Relaxed structures from a DFT study of interstitial H in amorphous In-Ga oxide (In:Ga = 1:2)

They can include metastable forms and reference structures, such as a clean host or a free molecule. Learned potentials proposed many of the starting structures, and made any amorphous part.

A periodic cell (Ga48HIn24O108, charge +1), relaxed in r2SCAN:
181
Lattice="13.1812 0 0 0 13.1812 0 0 0 13.1812" pbc="T T T"
O 5.879 10.768 0.007
O 8.037 8.631 0.233
In 1.291 8.687 0.153
In 3.714 10.859 0.208
Ga 8.214 0.582 0.25
O 2.867 4.491 0.417
O 1.576 1.906 0.485
O 7.869 5.279 0.628
Ga 9.702 8.711 0.939
O 8.512 12.082 0.931
Ga 4.815 0.615 1.025
In 11.916 6.495 1.008
O 5.259 7.313 0.956
O 8.699 2.167 1.051
In 6.946 3.413 1.072
O 3.252 12.761 1.074
O 1.654 10.541 1.398
Ga 10.46 11.785 1.411
Ga 6.847 11.403 1.464
In 7.251 7.064 1.561
Ga 0.732 12.118 1.633
O 4.69 2.361 1.652
In 10.722 2.157 1.858
O 9.396 7.259 2.033
O 12.277 11.315 2.015
O 2.171 8.052 2.064
Ga 2.413 4.811 2.152
O 10.06 10.051 2.18
Ga 1.246 2.015 2.275
O 12.729 2.804 2.326
O 12.511 8.021 2.295
O 4.172 10.072 2.264
O 5.683 12.623 2.316
O 0.651 5.552 2.359
O 10.455 0.13 2.458
O 11.09 5.136 2.517
O 7.142 10.06 2.618
In 4.309 7.781 2.77
O 1.064 0.28 2.895
Ga 12.173 9.742 2.94
O 2.358 3.208 3.147
O 6.638 3.505 3.107
Ga 2.356 9.924 3.112
Ga 12.629 4.396 3.237
O 3.488 5.812 3.233
Ga 0.892 7.413 3.219
O 6.264 7.364 3.409
Ga 4.655 11.466 3.396
Ga 9.922 6.215 3.483
Ga 8.62 10.093 3.592
In 4.688 2.761 3.663
O 10.227 2.336 3.909
O 0.638 9.539 3.918
O 2.89 11.621 4.034
Ga 9.641 0.355 4.147
O 8.311 5.667 4.139
O 7.923 1.03 4.162
In 8.182 3.347 4.435
O 3.361 8.85 4.365
O 9.191 11.571 4.55
O 8.764 8.558 4.62
O 11.253 9.977 4.595
H 10.63 10.762 4.575
Ga 1.717 12.938 4.581
Ga 7.463 7.206 4.742
O 10.932 6.986 4.786
O 5.863 11.495 4.787
Ga 6.621 0.062 4.932
O 5.008 0.996 4.884
O 1.152 6.698 4.867
O 12.434 4.357 5.055
In 2.925 5.441 5.238
O 4.485 4.003 5.276
O 0.284 12.186 5.428
Ga 11.209 2.949 5.546
O 12.666 1.733 5.615
O 2.353 1.103 5.67
O 9.649 3.974 5.78
Ga 10.399 8.506 5.766
O 10.334 0.271 5.914
In 12.557 6.311 5.912
In 13.127 10.168 5.937
Ga 3.175 8.698 6.152
Ga 12.151 13.17 6.306
O 7.229 3.176 6.389
O 3.78 6.95 6.412
Ga 3.969 0.824 6.527
O 6.897 7.542 6.495
O 12.149 8.419 6.516
O 1.897 4.383 6.698
O 7.237 12.756 6.695
In 1.032 2.463 6.816
Ga 5.487 3.612 6.762
In 5.629 11.09 6.803
In 9.281 11.751 6.807
O 1.71 9.531 6.857
O 9.417 9.604 6.953
O 11.623 11.351 7.117
O 4.539 9.375 7.246
Ga 5.378 6.812 7.335
Ga 8.905 3.391 7.381
O 4.958 2.021 7.505
O 4.298 12.478 7.502
O 10.88 2.838 7.557
Ga 7.975 8.713 7.65
O 5.244 5.037 7.876
O 0.022 6.413 7.874
O 10.434 7.117 7.873
O 12.284 0.627 8.061
O 7.166 10.357 8.078
In 6.764 1.088 8.231
O 8.762 1.692 8.214
Ga 1.241 5.116 8.288
O 2.056 1.536 8.428
Ga 12.077 7.857 8.412
Ga 10.48 1.06 8.563
O 0.246 3.563 8.567
O 8.517 4.646 8.7
Ga 1.468 9.886 8.7
O 12.834 9.599 8.847
O 1.774 11.7 8.899
O 9.934 12.387 8.931
Ga 11.693 3.537 9.04
O 8.068 7.592 9.033
Ga 11.595 11.07 8.989
O 5.253 7.393 9.099
Ga 4.323 8.983 9.123
Ga 9.524 6.204 9.186
In 0.64 0.195 9.361
O 2.325 5.612 9.607
O 2.618 8.879 9.606
Ga 6.755 11.149 9.725
In 3.661 12.137 9.68
O 6.57 2.55 9.782
O 10.975 5.014 9.772
O 6.668 12.942 9.849
In 4.405 5.286 9.864
O 5.019 10.538 9.868
O 4.196 0.911 9.972
Ga 2.833 2.117 10.025
O 11.112 2.054 10.13
Ga 7.561 3.99 10.177
O 11.97 7.577 10.302
Ga 7.019 7.046 10.424
O 10.638 10.149 10.369
O 12.403 12.188 10.364
O 6.378 5.339 10.57
O 3.417 3.583 10.984
O 8.802 6.413 11.03
O 1.399 1.273 11.063
O 7.89 10.619 11.063
In 9.596 11.873 11.068
In 5.785 1.348 11.274
In 12.16 5.793 11.261
Ga 11.635 8.984 11.405
O 0.302 4.213 11.514
O 6.069 8.239 11.502
Ga 10.018 2.203 11.625
O 8.809 3.604 11.564
O 3.85 6.29 11.647
O 2.978 11.972 11.703
O 9.045 0.623 11.755
In 2.028 5.361 11.788
O 13.153 9.834 12.116
Ga 12.657 11.616 12.105
Ga 6.99 9.615 12.312
In 0.064 2.358 12.355
Ga 9.097 5.274 12.439
O 5.841 3.307 12.532
Ga 4.547 7.678 12.508
Ga 2.353 0.315 12.639
O 3.956 1.378 12.55
O 0.468 6.765 12.746
O 3.248 8.962 12.669
O 10.894 5.303 12.841
O 10.898 11.696 12.776
Ga 4.036 3.201 12.945
O 11.295 2.157 12.98
O 11.033 8.228 12.998
O 6.411 0.536 13.119
O 0.503 12.77 13.094

A periodic cell (Ga48HIn24O108, charge +1), relaxed in HSE06:
181
Lattice="13.1812 0 0 0 13.1812 0 0 0 13.1812" pbc="T T T"
O 5.882 10.758 0.008
In 1.311 8.698 0.146
Ga 8.202 0.577 0.233
O 8.026 8.635 0.236
In 3.723 10.866 0.214
O 2.875 4.489 0.42
O 1.548 1.89 0.5
O 7.873 5.289 0.618
Ga 9.687 8.713 0.946
O 8.503 12.088 0.926
Ga 4.815 0.62 1.029
O 8.705 2.156 1.034
In 11.928 6.527 0.989
O 5.248 7.314 0.954
In 6.978 3.422 1.066
O 3.261 12.761 1.069
O 1.658 10.54 1.406
Ga 10.455 11.776 1.407
In 7.238 7.066 1.546
Ga 6.845 11.402 1.461
Ga 0.727 12.109 1.641
O 4.691 2.354 1.671
In 10.723 2.124 1.851
O 9.36 7.277 2.046
O 12.272 11.303 2.011
O 2.173 8.059 2.058
Ga 2.42 4.788 2.157
O 10.039 10.059 2.172
Ga 1.228 2.006 2.289
O 12.712 2.802 2.329
O 12.519 8.016 2.317
O 4.172 10.075 2.266
O 5.681 12.617 2.307
O 0.665 5.538 2.352
O 10.451 0.119 2.455
O 11.108 5.198 2.502
O 7.137 10.085 2.636
In 4.309 7.779 2.77
O 1.063 0.268 2.909
Ga 12.206 9.742 2.95
O 2.349 3.195 3.141
O 6.67 3.49 3.093
Ga 2.361 9.926 3.116
Ga 12.615 4.405 3.218
O 3.469 5.818 3.238
Ga 0.912 7.372 3.19
O 6.263 7.35 3.393
Ga 4.663 11.465 3.395
Ga 9.922 6.24 3.481
Ga 8.622 10.096 3.592
In 4.733 2.751 3.667
O 10.237 2.334 3.895
O 0.648 9.575 3.929
O 2.9 11.626 4.034
Ga 9.65 0.354 4.148
O 8.324 5.67 4.147
O 7.937 1.027 4.188
In 8.194 3.356 4.434
O 3.364 8.845 4.357
O 9.203 11.57 4.549
O 8.755 8.562 4.619
O 11.251 9.976 4.582
H 10.632 10.758 4.557
Ga 1.724 12.929 4.596
Ga 7.461 7.206 4.729
O 10.91 6.987 4.811
O 5.855 11.505 4.798
O 5.037 1 4.888
O 1.15 6.694 4.853
Ga 6.642 0.052 4.954
O 12.416 4.378 5.032
In 2.929 5.438 5.239
O 4.478 3.984 5.269
Ga 11.222 2.953 5.54
O 0.292 12.192 5.456
O 12.684 1.751 5.648
O 2.369 1.082 5.699
O 9.657 3.951 5.776
Ga 10.392 8.521 5.766
O 10.357 0.26 5.901
In 12.56 6.332 5.889
In 13.121 10.173 5.936
Ga 3.164 8.701 6.142
Ga 12.163 0 6.32
O 7.232 3.233 6.366
O 3.773 6.954 6.398
Ga 4.002 0.814 6.519
O 6.881 7.536 6.48
O 12.138 8.432 6.514
O 1.898 4.386 6.694
O 7.258 12.73 6.706
In 1.057 2.468 6.83
Ga 5.489 3.612 6.758
O 1.704 9.544 6.848
In 5.628 11.082 6.803
In 9.312 11.751 6.793
O 9.388 9.607 6.942
O 11.613 11.348 7.124
O 4.523 9.382 7.232
Ga 5.367 6.808 7.324
Ga 8.899 3.382 7.37
O 5.004 2.004 7.494
O 4.323 12.479 7.509
O 10.869 2.825 7.556
Ga 7.958 8.702 7.643
O 0.022 6.424 7.844
O 5.21 5.035 7.865
O 10.432 7.143 7.909
O 12.278 0.609 8.079
O 7.125 10.322 8.088
O 8.755 1.673 8.17
In 6.775 1.058 8.253
Ga 1.227 5.125 8.277
Ga 12.083 7.86 8.415
O 2.03 1.56 8.463
O 0.225 3.584 8.547
Ga 10.472 1.058 8.565
O 8.53 4.622 8.708
Ga 1.467 9.9 8.69
O 12.836 9.604 8.84
O 1.789 11.71 8.916
O 9.934 12.385 8.942
Ga 11.677 3.536 9.028
O 8.04 7.561 9.01
Ga 11.599 11.073 8.997
O 5.231 7.392 9.084
Ga 4.312 8.987 9.103
Ga 9.517 6.196 9.183
In 0.643 0.194 9.369
O 2.306 5.591 9.611
O 2.61 8.881 9.583
Ga 6.742 11.133 9.724
In 3.669 12.141 9.695
O 6.612 2.512 9.81
O 10.987 5.022 9.767
In 4.383 5.303 9.854
O 5.003 10.533 9.865
O 6.636 12.921 9.851
O 4.179 0.915 9.986
Ga 2.819 2.119 10.056
O 11.084 2.064 10.121
Ga 7.561 3.983 10.182
O 12.008 7.579 10.314
Ga 7.006 7.03 10.411
O 10.654 10.152 10.385
O 12.423 12.177 10.366
O 6.359 5.325 10.539
O 3.422 3.591 10.988
O 8.784 6.402 11.016
O 1.382 1.276 11.079
O 7.885 10.62 11.059
In 9.595 11.862 11.068
In 5.764 1.348 11.279
In 12.165 5.79 11.253
Ga 11.645 8.979 11.415
O 0.305 4.227 11.545
O 6.074 8.225 11.501
Ga 10.015 2.199 11.629
O 8.817 3.61 11.567
O 3.834 6.305 11.637
O 2.998 11.984 11.714
O 9.056 0.612 11.754
In 2.032 5.36 11.796
O 13.148 9.833 12.138
Ga 12.654 11.613 12.11
Ga 6.987 9.61 12.305
In 0.069 2.373 12.369
Ga 9.103 5.281 12.431
Ga 4.544 7.682 12.505
O 3.944 1.395 12.561
O 5.849 3.303 12.557
Ga 2.35 0.313 12.652
O 3.257 8.975 12.673
O 10.896 5.344 12.829
O 0.477 6.782 12.755
O 10.895 11.705 12.773
O 11.301 2.166 12.976
Ga 4.048 3.21 12.952
O 11.023 8.241 13.01
O 6.401 0.538 13.108
O 0.512 12.748 13.101

A periodic cell (Ga48HIn24O108, charge -1), relaxed in r2SCAN:
181
Lattice="13.1812 0 0 0 13.1812 0 0 0 13.1812" pbc="T T T"
O 5.875 10.747 0.036
O 8.025 8.632 0.24
In 1.273 8.675 0.207
In 3.717 10.847 0.235
Ga 8.253 0.59 0.298
O 2.857 4.498 0.446
O 1.573 1.895 0.491
O 7.86 5.285 0.649
O 8.498 12.016 0.802
Ga 4.844 0.605 1.042
In 11.868 6.533 1.037
O 5.262 7.301 0.974
Ga 9.683 8.748 0.96
O 8.67 2.221 1.059
In 6.92 3.424 1.098
O 3.278 12.758 1.092
O 1.677 10.551 1.416
Ga 10.481 11.805 1.36
Ga 6.887 11.359 1.483
In 7.263 7.077 1.591
O 4.675 2.343 1.685
Ga 0.729 12.117 1.654
In 10.703 2.217 1.834
O 9.434 7.261 2.026
O 12.275 11.347 2.032
O 2.19 8.043 2.084
O 10.269 0.203 2.249
Ga 2.392 4.827 2.181
O 10.074 10.098 2.171
Ga 1.24 2.015 2.285
O 12.733 2.824 2.307
O 12.541 8.079 2.254
O 4.199 10.08 2.291
O 5.73 12.609 2.316
O 0.644 5.578 2.39
O 11.072 5.122 2.523
O 7.269 10.074 2.662
In 4.301 7.774 2.789
O 1.074 0.279 2.918
Ga 12.108 9.779 3
O 6.634 3.486 3.141
Ga 2.382 9.953 3.138
O 2.344 3.214 3.159
Ga 12.627 4.407 3.241
O 3.494 5.803 3.261
Ga 0.879 7.485 3.256
O 6.257 7.391 3.423
Ga 4.691 11.485 3.418
Ga 9.912 6.206 3.502
In 4.697 2.724 3.701
Ga 8.75 10.197 3.68
O 10.293 2.34 3.917
O 0.665 9.545 3.903
O 2.921 11.646 4.041
O 8.282 5.693 4.119
Ga 9.814 0.316 4.165
O 8.058 1.057 4.236
O 3.372 8.859 4.383
In 8.189 3.263 4.454
H 11.33 12.935 4.494
O 8.77 8.585 4.611
O 11.235 9.955 4.592
Ga 1.73 12.942 4.619
Ga 7.474 7.247 4.745
O 8.906 11.742 4.668
O 10.935 6.974 4.786
O 5.886 11.488 4.81
O 5.116 0.969 4.893
O 1.155 6.721 4.887
Ga 6.774 0.006 4.954
O 12.433 4.395 5.057
O 4.486 3.996 5.292
In 2.906 5.427 5.258
O 2.409 1.146 5.64
O 12.645 1.764 5.594
Ga 11.211 3.002 5.553
O 0.384 12.203 5.578
Ga 10.451 8.6 5.651
O 9.618 3.997 5.767
In 12.553 6.335 5.938
In 13.044 10.183 5.898
Ga 3.143 8.7 6.165
Ga 12.048 13.172 6.202
O 7.233 3.153 6.438
O 3.768 6.95 6.422
O 10.162 0.423 6.478
Ga 4.021 0.815 6.497
O 6.899 7.537 6.507
O 12.138 8.397 6.558
O 1.881 4.35 6.705
In 1.002 2.409 6.845
Ga 5.486 3.608 6.78
O 1.661 9.525 6.836
In 5.625 11.107 6.823
In 9.28 11.696 6.837
O 7.188 12.785 6.777
O 9.44 9.56 6.959
O 11.594 11.341 7.123
O 4.529 9.378 7.242
Ga 5.37 6.819 7.34
Ga 8.919 3.442 7.412
O 4.947 2.022 7.52
O 10.876 2.922 7.542
O 4.246 12.462 7.491
Ga 8.001 8.694 7.656
O 5.238 5.042 7.884
O 0.039 6.404 7.9
O 12.345 0.659 7.992
O 10.452 7.072 7.965
O 7.186 10.356 8.07
In 6.795 1.147 8.252
Ga 1.239 5.089 8.299
Ga 10.441 1.015 8.352
O 2.071 1.53 8.442
Ga 12.075 7.849 8.442
O 8.746 1.859 8.454
O 0.25 3.545 8.601
O 8.479 4.708 8.706
Ga 1.446 9.886 8.674
O 12.821 9.591 8.883
O 1.774 11.687 8.928
Ga 11.57 11.067 8.998
O 9.932 12.357 8.996
Ga 11.694 3.489 9.076
O 5.25 7.399 9.105
O 8.071 7.621 9.075
Ga 4.322 8.992 9.117
In 0.621 0.191 9.329
Ga 9.534 6.198 9.259
O 2.336 5.588 9.613
O 2.614 8.888 9.582
Ga 6.773 11.173 9.709
In 3.652 12.136 9.682
O 6.46 2.611 9.799
O 10.955 4.949 9.847
O 5.033 10.551 9.847
In 4.41 5.259 9.884
O 6.674 12.966 9.861
O 4.192 0.899 10.001
Ga 2.828 2.104 10.04
O 11.157 1.99 10.101
Ga 7.557 3.984 10.168
O 12.004 7.554 10.342
Ga 7.006 7.052 10.434
O 10.637 10.128 10.392
O 12.431 12.164 10.357
O 6.377 5.344 10.587
O 3.399 3.571 11.012
O 1.401 1.245 11.069
O 8.792 6.418 11.069
O 7.882 10.619 11.056
In 9.595 11.881 11.083
In 5.786 1.353 11.295
In 12.16 5.765 11.296
Ga 11.643 8.977 11.419
Ga 10.029 2.186 11.548
O 8.802 3.593 11.549
O 0.315 4.199 11.543
O 6.055 8.242 11.516
O 3.847 6.288 11.657
O 3.002 11.96 11.723
O 9.05 0.631 11.785
In 2.026 5.361 11.806
O 13.168 9.816 12.138
Ga 12.694 11.602 12.089
In 0.057 2.325 12.344
Ga 6.988 9.623 12.309
Ga 9.085 5.25 12.455
Ga 4.542 7.674 12.53
O 3.962 1.374 12.572
O 5.808 3.341 12.568
Ga 2.367 0.303 12.653
O 3.236 8.948 12.698
O 10.937 11.689 12.746
O 0.463 6.753 12.774
O 10.877 5.311 12.873
O 11.28 2.195 12.95
Ga 4.012 3.193 12.979
O 11.007 8.25 13.01
O 6.437 0.586 13.145
O 0.525 12.754 13.102

A periodic cell (Ga48HIn24O108, charge -1), relaxed in HSE06:
181
Lattice="13.1812 0 0 0 13.1812 0 0 0 13.1812" pbc="T T T"
O 5.881 10.736 0.035
O 8.028 8.641 0.243
In 1.302 8.686 0.193
In 3.729 10.857 0.238
Ga 8.239 0.584 0.278
O 1.547 1.882 0.506
O 2.858 4.5 0.45
O 7.872 5.302 0.635
O 8.489 12.023 0.802
O 8.679 2.206 1.041
In 11.926 6.538 1.02
O 5.253 7.307 0.97
Ga 9.683 8.737 0.972
Ga 4.839 0.613 1.051
In 6.966 3.442 1.087
O 3.286 12.757 1.083
O 1.684 10.553 1.42
Ga 10.478 11.796 1.357
Ga 6.884 11.361 1.479
In 7.251 7.088 1.574
O 4.65 2.334 1.712
Ga 0.727 12.11 1.659
In 10.707 2.18 1.827
O 12.274 11.338 2.029
O 9.375 7.287 2.057
O 2.187 8.047 2.074
O 10.268 0.188 2.248
Ga 2.381 4.821 2.185
O 10.066 10.101 2.167
Ga 1.219 2.015 2.297
O 12.71 2.826 2.304
O 12.525 8.07 2.281
O 4.201 10.084 2.293
O 5.723 12.605 2.308
O 0.639 5.579 2.373
O 11.087 5.183 2.508
O 7.262 10.099 2.675
In 4.298 7.767 2.787
O 1.077 0.273 2.924
Ga 12.117 9.778 3.004
O 6.669 3.468 3.118
Ga 2.387 9.956 3.134
O 2.307 3.222 3.157
Ga 12.613 4.419 3.225
Ga 0.884 7.493 3.25
O 3.476 5.809 3.263
O 6.254 7.379 3.407
Ga 4.697 11.484 3.418
Ga 9.91 6.229 3.499
In 4.748 2.723 3.705
Ga 8.748 10.196 3.679
O 10.296 2.348 3.899
O 0.67 9.549 3.901
O 2.925 11.647 4.039
O 8.294 5.694 4.133
Ga 9.821 0.314 4.163
O 8.073 1.056 4.265
O 3.366 8.85 4.37
In 8.204 3.267 4.451
H 11.342 12.962 4.482
O 8.758 8.594 4.62
O 11.242 9.944 4.591
Ga 1.73 12.934 4.627
Ga 7.472 7.245 4.731
O 8.925 11.736 4.671
O 10.907 6.971 4.817
O 5.878 11.506 4.82
O 5.138 0.981 4.901
O 1.146 6.711 4.869
Ga 6.789 0.007 4.98
O 12.417 4.408 5.038
O 4.476 3.981 5.284
In 2.905 5.425 5.255
Ga 11.22 3.002 5.547
O 12.658 1.773 5.627
O 0.372 12.198 5.572
O 2.415 1.119 5.67
Ga 10.444 8.605 5.659
O 9.625 3.975 5.764
In 12.552 6.348 5.919
In 13.036 10.18 5.894
Ga 3.135 8.705 6.152
Ga 12.065 13.178 6.228
O 7.231 3.213 6.403
O 3.761 6.954 6.405
O 10.185 0.402 6.488
Ga 4.045 0.81 6.495
O 6.882 7.535 6.491
O 12.133 8.401 6.558
O 1.882 4.354 6.7
Ga 5.487 3.611 6.774
O 1.657 9.538 6.823
In 5.626 11.104 6.822
In 9.316 11.688 6.822
O 7.201 12.763 6.791
In 1.021 2.417 6.856
O 9.415 9.563 6.957
O 11.598 11.331 7.134
O 4.513 9.39 7.225
Ga 5.359 6.815 7.328
Ga 8.906 3.429 7.397
O 4.986 2.013 7.513
O 10.863 2.904 7.538
O 4.276 12.47 7.502
Ga 7.981 8.685 7.649
O 5.207 5.042 7.874
O 0.035 6.407 7.873
O 12.347 0.641 8.017
O 10.452 7.097 7.998
O 7.145 10.324 8.08
In 6.79 1.111 8.279
Ga 1.227 5.096 8.288
Ga 10.436 1.007 8.354
O 8.727 1.832 8.399
Ga 12.084 7.849 8.445
O 2.051 1.556 8.472
O 0.228 3.562 8.581
O 8.492 4.68 8.714
Ga 1.447 9.901 8.66
O 12.827 9.592 8.878
O 1.794 11.696 8.935
O 8.045 7.587 9.048
Ga 11.58 11.066 9.01
O 9.94 12.347 9.009
Ga 11.676 3.484 9.06
O 5.229 7.399 9.088
Ga 4.312 8.996 9.093
Ga 9.528 6.186 9.25
In 0.633 0.188 9.338
O 2.319 5.569 9.615
O 2.607 8.889 9.554
Ga 6.759 11.154 9.71
In 3.664 12.14 9.695
O 6.501 2.572 9.835
O 10.967 4.954 9.838
O 5.017 10.543 9.846
In 4.39 5.281 9.874
O 6.636 12.942 9.868
O 4.175 0.905 10.017
O 11.12 1.997 10.085
Ga 2.816 2.111 10.068
Ga 7.557 3.978 10.176
Ga 7.001 7.037 10.424
O 12.042 7.555 10.353
O 10.659 10.129 10.414
O 12.458 12.151 10.36
O 6.361 5.333 10.559
O 3.408 3.582 11.016
O 1.386 1.252 11.083
O 8.78 6.408 11.053
O 7.881 10.619 11.052
In 9.599 11.869 11.082
In 5.76 1.353 11.307
In 12.166 5.762 11.281
Ga 11.655 8.965 11.434
O 6.069 8.229 11.516
Ga 10.027 2.181 11.553
O 8.814 3.602 11.553
O 0.319 4.213 11.568
O 3.834 6.306 11.646
O 3.022 11.973 11.731
O 9.058 0.62 11.782
In 2.034 5.358 11.81
Ga 12.692 11.598 12.095
O 13.165 9.814 12.162
Ga 6.995 9.618 12.304
In 0.064 2.344 12.359
Ga 9.104 5.261 12.447
Ga 4.545 7.679 12.523
O 3.949 1.393 12.585
O 5.811 3.34 12.605
Ga 2.363 0.302 12.664
O 3.252 8.965 12.696
O 10.935 11.698 12.744
O 0.484 6.769 12.774
O 11.289 2.198 12.943
O 10.892 5.348 12.861
Ga 4.02 3.203 13.002
O 11.01 8.245 13.026
O 6.422 0.588 13.139
O 0.535 12.733 13.107

A periodic cell (Ga48HIn24O108, charge +1), relaxed in r2SCAN:
181
Lattice="13.1812 0 0 0 13.1812 0 0 0 13.1812" pbc="T T T"
O 5.952 10.723 0.111
O 8.083 8.578 0.155
In 1.301 8.699 0.187
Ga 8.222 0.574 0.274
In 3.777 10.845 0.253
O 2.863 4.488 0.444
O 1.608 1.903 0.493
O 7.9 5.329 0.658
Ga 9.745 8.667 0.851
O 8.555 12.077 0.939
Ga 4.88 0.585 1.047
In 11.987 6.463 1.023
O 5.282 7.359 0.974
O 8.711 2.176 1.062
In 6.981 3.462 1.068
O 3.317 12.744 1.111
O 1.687 10.554 1.432
Ga 10.504 11.827 1.4
In 7.27 7.135 1.599
Ga 6.967 11.282 1.583
O 4.644 2.322 1.671
Ga 0.741 12.118 1.655
In 10.737 2.207 1.837
O 10.174 10.035 2.026
O 9.411 7.322 2.078
O 2.181 8.058 2.087
O 12.292 11.365 2.069
Ga 2.389 4.843 2.165
O 12.539 8.057 2.239
Ga 1.265 2.024 2.281
O 12.743 2.808 2.33
O 4.212 10.082 2.318
O 5.775 12.577 2.325
O 0.627 5.568 2.362
O 10.42 0.164 2.481
O 11.08 5.113 2.516
O 7.453 9.938 2.664
In 4.3 7.777 2.788
O 1.096 0.292 2.902
Ga 12.089 9.753 2.966
O 6.6 3.518 3.092
Ga 2.366 9.94 3.142
O 2.345 3.237 3.167
O 3.493 5.809 3.244
Ga 0.868 7.489 3.25
Ga 12.627 4.399 3.25
O 6.235 7.326 3.439
Ga 4.654 11.525 3.408
Ga 9.93 6.219 3.489
Ga 9.035 9.882 3.61
In 4.641 2.813 3.659
O 10.233 2.409 3.901
O 0.606 9.541 3.917
Ga 9.642 0.566 4.128
O 8.303 5.637 4.099
O 2.9 11.635 4.069
O 7.896 1.115 4.203
In 8.132 3.438 4.449
O 3.332 8.841 4.384
O 10.999 9.869 4.474
H 7.679 11.355 4.595
Ga 1.703 12.94 4.597
O 8.782 8.392 4.689
O 8.658 11.438 4.662
O 10.981 6.909 4.795
Ga 7.426 7.147 4.769
O 5.891 11.564 4.795
O 4.94 1.047 4.903
O 1.153 6.705 4.862
Ga 6.572 0.199 5.011
O 12.471 4.339 5.071
O 4.488 4.045 5.287
In 2.914 5.467 5.251
O 0.261 12.18 5.419
O 12.607 1.721 5.621
Ga 11.206 3 5.575
O 2.308 1.116 5.687
Ga 10.436 8.482 5.731
O 10.299 0.105 5.796
O 9.632 3.991 5.798
In 12.588 6.293 5.937
In 13.047 10.166 5.887
Ga 3.147 8.725 6.173
Ga 12.112 13.147 6.285
O 7.21 3.217 6.404
O 3.74 6.971 6.452
O 6.869 7.506 6.518
O 12.162 8.407 6.52
Ga 3.908 0.857 6.581
O 1.888 4.383 6.7
O 7.183 12.818 6.729
In 0.991 2.476 6.807
Ga 5.462 3.63 6.782
O 1.673 9.583 6.828
In 5.611 11.129 6.818
In 9.279 11.671 6.83
O 9.444 9.549 6.974
O 11.599 11.34 7.122
O 4.535 9.401 7.242
Ga 8.894 3.4 7.397
Ga 5.343 6.813 7.36
O 4.943 2.04 7.525
O 4.253 12.489 7.509
O 10.873 2.849 7.565
Ga 7.973 8.694 7.632
O 5.215 5.042 7.906
O 0.064 6.421 7.886
O 10.471 7.079 7.899
O 12.249 0.612 8.044
O 7.203 10.388 8.041
O 8.761 1.687 8.195
In 6.749 1.109 8.268
Ga 1.259 5.107 8.307
O 2.06 1.558 8.417
Ga 12.098 7.853 8.417
Ga 10.465 1.053 8.595
O 0.234 3.564 8.568
O 8.524 4.647 8.723
Ga 1.46 9.915 8.67
O 12.832 9.606 8.859
O 1.775 11.721 8.925
O 9.924 12.378 8.942
O 8.078 7.603 9.04
Ga 11.599 11.069 9
Ga 11.684 3.542 9.055
O 5.252 7.408 9.116
Ga 4.327 8.998 9.124
Ga 9.536 6.206 9.207
In 0.634 0.218 9.339
O 2.337 5.602 9.629
O 2.616 8.915 9.582
Ga 6.785 11.164 9.707
In 3.663 12.134 9.71
O 6.58 2.571 9.81
O 10.974 5.003 9.814
O 5.047 10.552 9.846
In 4.414 5.271 9.904
O 6.673 12.952 9.869
O 4.204 0.914 9.969
Ga 2.838 2.118 10.033
O 11.099 2.052 10.136
Ga 7.575 4.01 10.21
O 12.038 7.57 10.3
Ga 7.024 7.064 10.43
O 10.66 10.155 10.396
O 12.415 12.202 10.357
O 6.389 5.356 10.592
O 3.423 3.573 11.007
O 8.813 6.418 11.036
O 1.413 1.257 11.061
O 7.902 10.633 11.058
In 9.613 11.88 11.092
In 5.78 1.366 11.291
In 12.176 5.796 11.28
Ga 11.69 8.981 11.389
O 0.314 4.208 11.525
O 6.066 8.262 11.496
Ga 10.02 2.211 11.644
O 8.813 3.618 11.602
O 3.862 6.294 11.673
O 3.035 11.957 11.74
O 9.051 0.631 11.773
In 2.043 5.357 11.809
O 13.176 9.849 12.136
Ga 12.695 11.634 12.096
Ga 7.014 9.62 12.308
In 0.097 2.349 12.357
Ga 9.121 5.301 12.461
Ga 4.562 7.689 12.521
O 3.975 1.362 12.559
O 5.826 3.327 12.572
Ga 2.393 0.295 12.668
O 3.262 8.971 12.695
O 0.511 6.76 12.753
O 10.947 11.764 12.772
O 10.918 5.29 12.866
O 11.077 8.157 12.94
O 11.321 2.155 12.977
Ga 4.029 3.171 13.017
O 6.432 0.557 13.119
O 0.552 12.764 13.105
